Relaxed structures: amorphous La54Zr39Si7 oxide

A learned potential made each cell by melting and quenching, and DFT then relaxed it at 0 K.

A cell of the glass, with its volume free (La20O64Si3Zr14), relaxed in r2SCAN+rVV10:
101
Lattice="11.4703 0 0 0 11.4703 0 0 0 11.4703" pbc="T T T"
La 6.398 6.32 0.319
O 1.302 3.164 0.372
Zr 5.697 1.897 0.719
O 4.127 5.725 0.728
Zr 0.151 10.097 0.876
La 6.805 9.903 1.048
O 7.352 0.717 1.175
Zr 9.378 0.857 1.183
O 3.897 2.739 1.159
O 7.674 4.768 1.216
O 7.925 7.811 1.248
O 9.531 10.249 1.16
O 0.02 0.647 1.278
O 9.815 2.944 1.559
Zr 0.089 4.306 1.595
O 4.785 8.775 1.95
La 2.27 1.312 2.057
O 1.454 5.523 2.434
O 2.104 10.251 2.385
O 11.329 8.806 2.507
O 6.169 2.705 2.589
O 10.108 5.602 2.9
O 4.535 0.327 2.962
La 3.529 4.783 3.016
O 0.784 2.955 3.137
La 8.232 3.89 3.181
La 9.286 7.926 3.151
O 9.298 0.968 3.294
Zr 3.96 9.88 3.323
O 7.607 9.557 3.598
Zr 5.36 1.849 4.208
Zr 10.96 1.824 4.183
Zr 0.87 9.516 4.155
O 3.553 2.693 4.254
O 0.796 0.129 4.386
O 5.338 5.725 4.375
O 2.709 8.813 4.54
Zr 8.527 11.064 4.671
La 0.117 5.349 4.819
O 10.163 9.723 4.837
O 6.873 0.669 4.924
O 9.964 3.46 4.856
O 6.568 3.448 5.126
O 11.427 7.7 5.179
O 2.426 5.16 5.252
O 4.959 10.053 5.397
Si 5.946 4.862 5.623
O 8.913 7.559 5.634
La 6.485 8.057 5.682
O 9.939 0.755 5.807
O 0.667 2.25 6.023
Si 10.211 8.509 5.966
O 7.094 5.769 6.295
O 4.936 1.502 6.425
O 0.97 9.791 6.379
O 7.767 10.2 6.445
Zr 0.473 0.255 6.621
La 2.891 2.6 6.695
O 4.45 7.451 6.74
Zr 6.126 11.354 6.724
O 4.831 4.483 6.812
Zr 3.174 5.933 6.89
La 3.223 9.367 6.946
O 10.824 5.189 7.109
La 9.907 2.923 7.236
O 10.119 8.969 7.511
O 2.233 0.385 7.688
O 1.732 7.067 7.672
O 7.294 0.991 8.023
La 8.679 6.363 7.989
O 6.903 8.069 8.11
O 10.839 0.756 8.225
O 2.42 4.443 8.176
La 6.101 2.906 8.364
O 8.197 3.959 8.448
O 5.321 10.201 8.412
La 8.953 10.936 8.847
Zr 0.586 5.379 8.858
La 0.618 8.872 8.982
O 3.904 2.019 9.244
O 11.232 3.547 9.213
Si 6.187 8.984 9.244
O 10.764 6.936 9.288
O 2.856 9.569 9.444
Zr 3.623 0.032 9.838
O 7.363 9.743 10.126
La 0.312 1.471 10.278
O 1.98 6.002 10.322
O 8.211 6.185 10.281
O 5.307 8.164 10.356
O 10.969 10.442 10.354
O 9.394 1.4 10.669
O 6.203 3.194 10.747
La 3.189 4.019 10.736
La 8.806 3.824 10.832
O 2.189 0.29 11.153
O 5.039 0.133 11.28
La 9.966 7.226 11.433
O 0.827 8.421 11.397
O 10.706 5.155 11.454
La 3.062 7.753 11.453

A cell of the glass, with its volume free (La20O64Si2Zr15), relaxed in r2SCAN+rVV10:
101
Lattice="11.4425 0 0 0 11.4425 0 0 0 11.4425" pbc="T T T"
La 1.824 6.606 0.056
La 1.919 10.217 0.089
O 11.124 5.893 0.209
La 0.274 2.218 0.32
O 7.79 1.407 0.366
O 3.577 4.965 0.446
La 9.579 7.519 0.467
La 6.025 5.579 0.721
O 7.011 7.67 0.95
O 6.463 10.375 0.879
La 5.384 0.99 1.086
O 3.519 8.454 1.102
O 3.25 2.198 1.272
O 0.536 8.581 1.306
O 8.982 9.61 1.375
Zr 8.547 2.894 1.548
O 6.318 3.285 1.543
O 1.043 0.242 1.581
O 8.317 4.957 1.984
O 3.533 10.822 2.152
O 10.256 2.08 2.307
O 1.674 6.215 2.335
Zr 7.178 9.183 2.332
La 10.417 11.07 2.533
Si 3.699 9.23 2.551
O 1.276 2.794 2.794
La 3.03 4.437 2.81
Zr 2.296 0.988 2.868
O 5.3 5.356 2.912
O 10.179 7.066 2.936
Zr 0.652 7.746 3.124
O 5.18 8.906 3.177
O 7.907 2.343 3.432
O 5.73 1.134 3.583
Zr 6.209 3.489 3.645
O 2.507 8.849 3.623
Zr 8.892 5.768 3.746
O 7.661 7.596 3.748
O 8.098 10.519 3.745
O 0.576 0.637 4.11
O 11.175 9.393 4.228
Zr 11.339 2.627 4.326
O 10.005 4.164 4.367
O 4.354 3.19 4.504
O 3.061 0.257 4.691
La 5.566 6.973 4.734
Zr 7.546 0.727 4.827
O 7.134 4.947 4.819
O 3.315 5.938 4.899
O 1.417 4.058 5.038
O 0.67 6.644 5.094
O 9.457 1.469 5.214
Zr 4.599 1.271 5.351
La 9.063 8.756 5.37
Si 1.863 5.565 5.45
La 1.472 10.155 5.566
O 6.594 2.44 5.795
O 9.288 6.224 5.935
O 5.892 11.325 6.084
O 0.12 2.079 6.417
La 8.708 3.729 6.393
O 7.057 8.404 6.566
O 8.515 10.879 6.568
Zr 10.168 0.678 7.015
O 5.201 6.38 7.016
Zr 11.08 6.358 6.997
O 3.715 2.026 7.069
La 5.026 4.093 7.065
O 1.775 5.582 7.093
O 10.401 8.241 7.226
O 1.809 8.548 7.179
Zr 6.718 10.103 7.645
O 0.096 10.748 7.654
La 1.49 3.242 7.901
O 10.553 4.554 7.878
O 7.105 4.265 8.117
O 9.242 1.865 8.238
La 3.416 7.297 8.194
O 4.826 9.589 8.314
La 7.231 6.778 8.443
Zr 0.243 8.861 8.717
La 4.238 0.507 8.895
O 3.521 4.357 8.897
O 6.726 0.323 9.027
O 0.112 6.73 9.001
O 7.425 9.066 9.327
La 7.513 2.48 9.675
O 2.308 1.756 9.79
O 2.027 8.529 9.909
Zr 10.497 4.964 9.995
O 5.36 6.807 9.95
O 8.765 6.038 10.116
O 0.999 4.023 10.215
O 10.448 9.164 10.224
O 5.118 2.403 10.311
Zr 3.359 3.33 10.638
La 8.694 10.774 10.713
La 5.384 8.986 10.759
O 4.039 10.96 10.877
O 9.585 3.402 11.095
O 10.588 0.369 11.321

A cell of the glass, with its volume free (La20O64Si3Zr14), relaxed in r2SCAN+rVV10:
101
Lattice="11.5146 0 0 0 11.5146 0 0 0 11.5146" pbc="T T T"
O 11.301 6.133 0.16
Zr 4.928 3.245 0.28
La 8.961 6.76 0.3
O 0.197 9.124 0.568
O 5.07 5.29 0.701
O 5.443 8.082 0.657
O 8.946 9.304 0.673
O 1.124 1.907 0.935
La 7.789 0.545 1.07
Si 2.089 3.204 1.173
Zr 1.155 10.87 1.228
O 6.463 2.541 1.316
La 1.432 7.3 1.446
O 3.091 10.66 1.4
O 10.19 3.349 1.465
O 10.518 11.414 1.551
O 3.488 2.819 1.966
O 1.473 4.37 2.1
O 7.598 6.22 2.098
Zr 5.653 6.877 2.269
Zr 10.177 9.263 2.335
O 6.003 11.17 2.283
Zr 11.032 1.672 2.414
O 10.211 7.268 2.459
O 3.599 6.892 2.647
O 0.671 9.501 3.003
O 1.236 0.57 3.097
La 4.124 0.726 3.131
O 8.91 1.395 3.126
La 7.247 3.833 3.124
La 11.066 5.125 3.306
La 3.501 4.625 3.718
O 5.676 5.436 3.785
O 5.931 8.192 3.81
O 8.891 9.561 3.813
O 5.241 2.829 4.143
O 1.331 6.421 4.141
O 11.035 2.581 4.201
O 9.031 4.942 4.293
O 3.306 10.313 4.394
La 6.769 10.253 4.445
La 8.137 7.097 4.618
La 3.593 8.039 4.741
Zr 1.245 10.644 4.707
Zr 9.443 1.322 5.071
O 10.839 11.337 5.238
O 5.46 0.498 5.285
O 7.843 2.852 5.407
O 10.354 7.503 5.623
O 2.907 3.654 5.664
O 2.004 0.504 6.009
Zr 5.86 2.448 6.017
O 11.278 4.865 5.97
O 1.368 8.92 6.01
Zr 0.649 6.763 6.072
O 8.214 0.055 6.18
O 7.73 8.795 6.217
Zr 9.293 4.351 6.29
La 0.999 2.528 6.372
O 2.926 6.358 6.41
La 9.887 9.498 6.646
O 10.077 2.345 6.699
O 8.017 5.791 6.772
O 4.609 8.799 6.782
La 3.967 11.116 6.844
O 5.534 4.241 6.961
Zr 3.588 4.63 7.36
O 4.577 1.799 7.559
Si 7.77 0.356 7.739
O 7.249 1.884 8.005
O 0.864 6.854 8.135
O 6.47 10.962 8.072
O 2.1 3.662 8.33
La 2.911 8.025 8.295
La 6.766 8.486 8.28
O 9.314 4.015 8.365
O 0.28 1.468 8.453
O 9.162 0.194 8.586
Zr 10.012 2.158 8.839
La 7.154 4.667 8.844
O 9.199 8.933 8.837
O 4.018 5.921 8.925
O 3.831 11.353 9.227
Zr 5.455 1.19 9.38
O 4.724 8.569 9.666
La 2.048 1.538 9.937
O 5.647 3.216 9.927
La 1.076 5.317 9.946
O 6.748 6.656 9.927
O 11.068 3.404 10.349
La 10.221 10.228 10.444
O 6.594 0.028 10.69
Zr 4.758 6.765 10.718
O 0.875 11.249 10.752
O 9.18 1.897 10.894
O 2.654 7.033 10.972
O 8.672 4.53 11.123
O 4.268 1.407 11.153
O 2.629 3.698 11.234
Si 9.779 3.382 11.384
La 4.77 10.241 11.429

A cell of the glass, with its volume free (La20O64Si2Zr15), relaxed in r2SCAN+rVV10:
101
Lattice="11.5699 0 0 0 11.5699 0 0 0 11.5699" pbc="T T T"
O 9.303 1.028 0.186
La 5.105 11.212 0.484
O 10.756 3.721 0.676
Zr 5.659 3.77 0.679
La 8.871 5.037 0.726
O 6.852 8.837 0.662
O 3.591 9.519 0.694
O 3.549 3.845 0.814
O 4.003 6.76 0.917
O 2.897 1.151 1.293
O 1.118 8.362 1.254
O 6.475 5.488 1.514
La 11.505 1.774 1.64
O 7.106 0.295 1.704
Si 8.677 0.716 1.655
O 9.136 8.336 2.014
O 0.68 11.089 2.008
La 0.467 5.652 2.114
Zr 3.037 8.247 2.186
Zr 11.041 9.311 2.154
O 9.505 11.131 2.484
O 8.716 2.085 2.6
O 5.692 2.84 2.625
O 0.973 3.445 2.963
La 7.116 9.419 3.006
La 3.255 2.693 3.137
O 9.718 5.26 3.054
O 4.869 8.353 3.245
O 2.5 6.417 3.28
La 5.332 5.969 3.436
O 11.251 7.611 3.445
O 2.543 9.644 3.528
Zr 6.861 1.516 3.827
Zr 9.322 7.097 3.832
O 7.275 7.195 4.011
Zr 1.448 11.315 4.086
O 6.033 11.305 4.114
O 11.392 9.969 4.162
O 11.391 1.075 4.279
O 3.104 0.815 4.39
La 10.431 3.292 4.477
O 8.812 9.379 4.574
O 3.732 4.415 4.747
Zr 9.827 11.06 4.874
O 8.641 1.17 5.084
Zr 2.223 5.706 5.239
La 4.241 9.861 5.167
O 6.372 5.12 5.336
O 0.33 5.228 5.35
O 6.428 2.258 5.635
O 9.301 6.798 5.782
O 2.606 7.546 5.958
O 1.804 10.504 5.972
La 0.349 8.605 6.074
Zr 7.168 6.68 6.255
O 5.928 8.237 6.423
O 9.464 3.485 6.469
La 5.026 3.757 6.723
O 10.446 10.543 6.709
Zr 8.129 2.001 6.97
O 2.835 5.035 7.302
La 10.318 5.529 7.516
O 4.215 10.078 7.54
O 2.827 2.402 7.619
O 7.515 0.28 7.842
O 5.721 5.721 7.829
O 8.143 6.372 8.027
La 4.006 7.371 7.959
La 2.531 11.528 7.976
O 11.497 7.476 8.067
Si 2.192 3.792 8.182
O 0.587 3.933 8.248
O 6.966 3.208 8.283
La 6.545 9.809 8.413
O 9.542 1.565 8.729
La 10.193 10.83 8.992
Zr 7.202 5.124 9.307
O 0.921 10.283 9.256
O 9.252 4.603 9.609
O 8.653 9.257 9.595
O 5.38 8.15 9.75
O 2.746 3.836 9.759
O 2.684 7.003 9.779
La 10.869 3.017 9.986
La 7.409 1.506 10.091
O 3.318 0.288 10.235
La 0.459 7.63 10.31
O 6.344 11.111 10.271
O 5.27 5.269 10.605
O 7.617 6.653 10.822
O 0.967 1.58 11.012
Zr 3.102 5.521 11.045
Zr 3.031 2.096 11.096
O 5.167 2.019 11.219
O 7.342 3.647 11.152
Zr 8.829 8.401 11.414
O 1.214 5.664 11.54
O 10.173 6.863 11.519
Zr 5.761 7.292 11.454
La 1.646 10.656 11.497
O 10.608 9.585 11.566

A cell of the glass, with its volume free (La20O64Si3Zr14), relaxed in r2SCAN+rVV10:
101
Lattice="11.3938 0 0 0 11.3938 0 0 0 11.3938" pbc="T T T"
La 4.426 0.134 0.036
O 0.471 2.371 0.008
La 6.926 2.925 0.201
O 8.878 6.176 0.256
La 4.024 7.998 1.032
O 4.836 3.529 1.104
O 2.152 4.513 1.085
O 8.615 1.534 1.249
Zr 1.355 10.402 1.228
O 6.597 6.657 1.505
Si 8.054 5.935 1.641
O 0 0.366 1.838
O 10.281 8.851 1.832
La 7.684 10.81 1.915
O 5.698 0.732 1.965
O 7.754 4.382 2.081
O 1.975 8.787 2.242
O 3.016 11.333 2.188
La 1.71 2.323 2.349
O 11.345 3.874 2.573
O 9.154 6.455 2.799
La 5.118 4.988 2.928
O 3.527 6.621 2.998
Si 9.552 8.05 3.019
O 4.858 9.226 3.014
La 9.242 2.715 3.216
O 8.117 8.796 3.241
Zr 4.611 0.044 3.542
O 2.92 4.082 3.748
La 1.24 5.566 3.655
O 8.999 0.413 3.856
La 10.845 10.654 3.974
O 6.402 10.721 4.246
O 10.465 8.033 4.347
O 3.412 1.561 4.395
La 2.921 8.523 4.399
Zr 6.354 8.519 4.414
O 6.758 6.496 4.54
O 0.684 1.464 4.635
O 7.261 2.343 4.575
O 9.993 3.982 5.121
O 5.274 3.954 5.224
O 1.292 10.098 5.331
La 8.934 6.002 5.464
O 3.837 10.633 5.471
O 1.383 7.138 5.646
Zr 3.25 3.601 5.729
O 4.826 8.016 5.726
Zr 2.292 0.507 5.828
Si 6.596 3.149 5.773
O 1.274 4.135 5.846
La 7.704 0.13 5.905
O 7.508 8.906 6.058
Zr 11.17 2.724 6.174
O 10.159 10.118 6.24
O 7.512 4.277 6.481
Zr 0.318 8.681 6.59
O 9.5 1.613 6.781
La 5.636 6.038 6.793
O 3.276 2.028 7.044
O 6.21 2.098 6.985
O 3.488 5.059 7.042
O 10.32 7.236 7.003
O 0.71 0.957 7.223
Zr 8.728 8.477 7.627
O 7.848 6.632 7.681
La 4.379 9.252 7.798
O 1.98 8.812 7.873
Zr 10.304 0.034 8.029
O 11.096 3.623 8.035
La 1.178 5.672 7.956
O 8.424 10.535 8.006
O 5.877 10.971 8.158
Zr 4.875 1.311 8.405
La 8.682 3.372 8.542
O 10.916 9.39 8.548
O 5.235 7.363 8.601
O 3.195 11.385 8.588
La 1.65 2.036 9.298
O 9.003 1.118 9.403
O 8.08 8.597 9.592
Zr 1.669 10.042 9.555
O 0.047 0.256 9.71
O 6.876 4.349 9.743
O 1.953 4.372 9.736
Zr 7.513 10.799 9.849
O 11.315 6.414 9.876
O 3.952 2.395 9.978
O 6.283 1.137 10.101
La 6.705 6.635 10.151
O 3.405 9.338 10.515
O 9.436 3.235 10.796
La 10.135 8.228 10.811
O 2.123 0.152 11.105
Zr 3.538 4.339 11.086
O 4.411 6.097 11.14
O 0.772 9.203 11.111
Zr 10.116 1.268 11.204
O 9.04 10.688 11.234
O 6.275 10.037 11.335
La 11.291 4.649 11.378

A cell of the glass, with its volume free (La20O64Si3Zr14), relaxed in r2SCAN+rVV10:
101
Lattice="11.4735 0 0 0 11.4735 0 0 0 11.4735" pbc="T T T"
O 10.355 1.262 0.034
La 6.117 3.064 0.122
O 7.93 7.141 0.138
O 7.751 1.316 0.161
Zr 6.067 7.725 0.407
La 10.572 10.305 0.477
La 2.672 8.943 0.74
O 4.079 6.856 0.822
O 5.485 9.591 0.913
O 5.388 0.663 0.964
O 2.154 2.402 1.101
O 8.167 3.834 1.226
O 10.974 5.472 1.18
O 0.831 7.757 1.356
O 8.261 10.228 1.401
Zr 9.095 2.102 1.554
O 2.835 11.175 1.753
O 4.435 3.714 1.883
Si 2.863 3.416 2.159
La 8.558 5.965 2.21
O 2.154 4.88 2.257
O 6.356 6.993 2.362
O 10.856 2.478 2.47
Zr 4.843 10.96 2.576
Zr 0.58 6.249 2.833
O 10.652 10.828 2.818
O 3.845 9.056 2.869
O 8.237 1.29 3.089
La 4.376 5.943 3.094
La 1.152 0.758 3.155
Zr 8.559 10.691 3.428
O 10.369 7.017 3.521
O 2.663 2.679 3.605
O 6.521 10.391 3.714
O 2.163 7.353 3.857
Si 2.83 8.833 4.116
O 8.813 4.644 4.229
O 4.259 0.417 4.285
O 5.931 4.69 4.282
O 1.796 10.051 4.454
O 0.349 5.011 4.554
La 9.671 2.532 4.723
O 8.753 9.11 4.7
La 4.885 2.609 5.054
O 9.331 0.161 5.216
O 0.419 1.917 5.222
Zr 1.661 3.659 5.313
O 3.316 4.852 5.271
La 6.544 8.411 5.257
O 3.876 8.669 5.355
O 7.325 2.49 5.645
Zr 7.33 4.631 5.682
La 10.902 9.837 5.667
La 10.207 6.362 5.771
O 7.817 6.59 5.904
O 2.935 2.103 6.373
La 3.302 11.056 6.401
La 2.778 6.86 6.586
O 0.677 7.74 6.557
La 7.599 0.367 6.762
O 9.302 4.318 6.913
O 6.179 9.89 7.086
O 1.208 3.974 7.222
O 5.717 4.312 7.159
O 1.063 11.028 7.225
O 5.21 1.15 7.322
O 5.391 7.344 7.322
O 10.037 9.034 7.653
La 0.283 1.761 7.751
O 9.496 0.953 7.952
O 3.184 9.037 7.987
La 3.348 3.359 8.306
O 3.465 5.698 8.485
Zr 5.753 5.745 8.531
Zr 5.116 8.985 8.585
La 0.869 9.194 8.738
O 7.709 6.014 8.827
Si 5.372 0.815 8.9
Zr 9.119 4.481 8.897
O 6.919 0.517 9.268
O 4.467 10.977 9.295
La 8.753 8.197 9.398
O 10.419 2.935 9.476
O 1.767 2.109 9.624
O 7.814 3.155 9.676
O 10.38 5.822 9.747
O 4.743 1.996 9.824
Zr 8.96 1.368 9.853
O 5.023 7.365 9.964
O 6.668 9.228 10.113
O 5.015 4.714 10.268
O 1.981 7.574 10.302
O 8.932 10.716 10.341
Zr 3.384 6.023 10.538
O 10.774 8.408 10.525
O 1.648 5.057 10.798
O 1.379 10.456 10.818
La 2.994 0.699 11.049
Zr 0.208 6.66 11.082
La 0.289 3.296 11.394
Zr 7.002 10.838 11.419
